Relaxed structures: Fm-3m ZrC(100) on Fm-3m Cu(100)

5 cells of ZrC(100) on 8 of Cu(100), with [031] along [001]; the film is strained by −4.0% and −4.0% in the plane and +1.5% along its normal. The learned potential PET-MAD placed the film on the substrate, for up to three pairs of terminations. DFT then relaxed up to 6 Å on each side of the interface, with the rest of the substrate held and the rest of the film rigid, and the same atoms of each slab alone.

The interface (25 C, 56 Cu and 25 Zr atoms), relaxed in r2SCAN+rVV10:
106
Lattice="5.0479 5.0479 0 -5.0479 5.0479 0 0 0 35.84" pbc="T T F"
Cu 0 2.523 6.754
Cu -2.524 5.047 6.754
Cu 0 5.047 6.754
Cu 2.524 5.047 6.754
Cu -2.524 7.571 6.754
Cu 0 7.571 6.754
Cu 2.524 7.571 6.754
Cu 0 10.095 6.754
Cu 1.261 1.261 8.472
Cu -1.263 3.784 8.472
Cu 1.261 3.784 8.472
Cu 3.785 3.785 8.472
Cu -1.263 6.308 8.472
Cu 1.261 6.308 8.472
Cu 3.785 6.308 8.472
Cu 1.261 8.832 8.472
Cu 0.001 0.001 10.25
Cu -2.523 2.525 10.25
Cu 0.001 2.525 10.25
Cu 2.525 2.525 10.25
Cu -2.523 5.049 10.25
Cu 0.001 5.049 10.25
Cu 2.525 5.049 10.25
Cu 0.001 7.573 10.25
Cu -1.262 1.262 12.004
Cu 1.262 1.262 12.004
Cu -3.786 3.786 12.004
Cu -1.262 3.786 12.004
Cu 1.262 3.786 12.004
Cu 3.786 3.786 12.004
Cu -1.262 6.31 12.004
Cu 1.262 6.31 12.004
Cu 0.025 2.559 13.748
Cu -5.012 5.024 13.749
Cu 2.499 5.012 13.749
Cu 2.489 7.598 13.748
Cu -2.515 5.072 13.763
Cu -0.025 5.055 13.762
Cu -0.007 7.547 13.76
Cu -2.499 7.563 13.761
Cu -1.261 1.265 15.306
Cu -1.292 3.868 15.514
Cu -3.704 6.343 15.513
Cu 1.179 6.279 15.508
Cu -1.228 8.751 15.507
Cu -3.783 3.788 15.573
Cu 1.261 3.782 15.574
Cu -1.261 6.309 15.779
Cu -0.052 2.422 17.106
Cu -2.426 2.473 17.099
Cu 2.572 5.145 17.089
Cu 4.948 5.096 17.096
Cu 2.671 2.782 17.527
Cu -0.125 4.795 17.526
Cu -2.776 5.188 17.529
Cu 0.258 7.44 17.524
C -1.244 1.268 18.859
C 2.762 3.259 19.549
C -0.204 4.324 19.549
C 0.747 7.356 19.546
Zr 0.786 2.257 19.587
Zr -2.233 3.298 19.585
C -3.237 5.274 19.551
Zr 1.773 5.326 19.583
Zr -0.255 9.333 19.585
Zr -1.245 6.315 19.674
C 0.759 2.264 21.879
C -2.241 3.27 21.878
C 1.801 5.319 21.878
C -1.244 6.316 21.923
C -0.248 9.36 21.878
Zr 2.791 3.293 21.951
Zr -0.232 4.29 21.951
Zr -3.27 5.303 21.951
Zr 0.781 7.328 21.951
Zr -1.244 1.268 22.056
C -1.244 1.268 24.326
Zr 0.775 2.277 24.326
Zr -2.254 3.287 24.326
C 2.794 3.287 24.326
C -0.235 4.296 24.326
C -3.264 5.306 24.326
Zr 1.784 5.306 24.326
Zr -1.244 6.316 24.326
C 0.775 7.325 24.326
Zr -0.235 9.344 24.326
Zr -1.246 1.268 26.678
C 0.772 2.277 26.729
C -2.257 3.287 26.729
Zr 2.792 3.288 26.678
Zr -0.237 4.297 26.678
Zr -3.265 5.307 26.678
C 1.781 5.306 26.729
C -1.248 6.315 26.729
Zr 0.773 7.326 26.678
C -0.238 9.344 26.729
Zr 0.772 2.277 29.021
Zr -2.257 3.286 29.021
Zr 1.781 5.305 29.021
Zr -1.247 6.315 29.021
Zr -0.238 9.344 29.021
C -1.246 1.267 29.11
C 2.792 3.286 29.11
C -0.237 4.296 29.11
C -3.265 5.305 29.11
C 0.773 7.324 29.11

The strained slab of Fm-3m ZrC(100) alone (25 C and 25 Zr atoms), relaxed in r2SCAN+rVV10:
50
Lattice="5.0479 5.0479 0 -5.0479 5.0479 0 0 0 23.04" pbc="T T F"
C -1.239 1.265 6.777
Zr 0.78 2.275 6.801
Zr -2.249 3.284 6.801
C 2.799 3.284 6.777
C -0.23 4.294 6.777
C -3.259 5.304 6.777
Zr 1.789 5.304 6.801
Zr -1.239 6.313 6.801
C 0.78 7.323 6.777
Zr -0.23 9.342 6.801
Zr -1.239 1.265 9.139
C 0.78 2.275 9.113
C -2.249 3.285 9.113
Zr 2.799 3.285 9.139
Zr -0.23 4.294 9.139
Zr -3.258 5.304 9.139
C 1.789 5.304 9.113
C -1.239 6.313 9.113
Zr 0.78 7.323 9.139
C -0.23 9.342 9.113
C -1.239 1.266 11.52
Zr 0.78 2.275 11.52
Zr -2.249 3.285 11.52
C 2.799 3.285 11.52
C -0.23 4.294 11.52
C -3.259 5.304 11.52
Zr 1.789 5.304 11.52
Zr -1.239 6.313 11.52
C 0.78 7.323 11.52
Zr -0.23 9.342 11.52
Zr -1.241 1.266 13.872
C 0.776 2.275 13.923
C -2.252 3.284 13.923
Zr 2.797 3.285 13.872
Zr -0.232 4.295 13.872
Zr -3.26 5.305 13.872
C 1.786 5.304 13.923
C -1.243 6.313 13.923
Zr 0.778 7.324 13.872
C -0.233 9.342 13.923
Zr 0.777 2.275 16.216
Zr -2.252 3.284 16.216
Zr 1.786 5.303 16.216
Zr -1.242 6.313 16.216
Zr -0.233 9.341 16.216
C -1.241 1.265 16.304
C 2.797 3.284 16.304
C -0.232 4.294 16.304
C -3.26 5.303 16.304
C 0.778 7.322 16.304
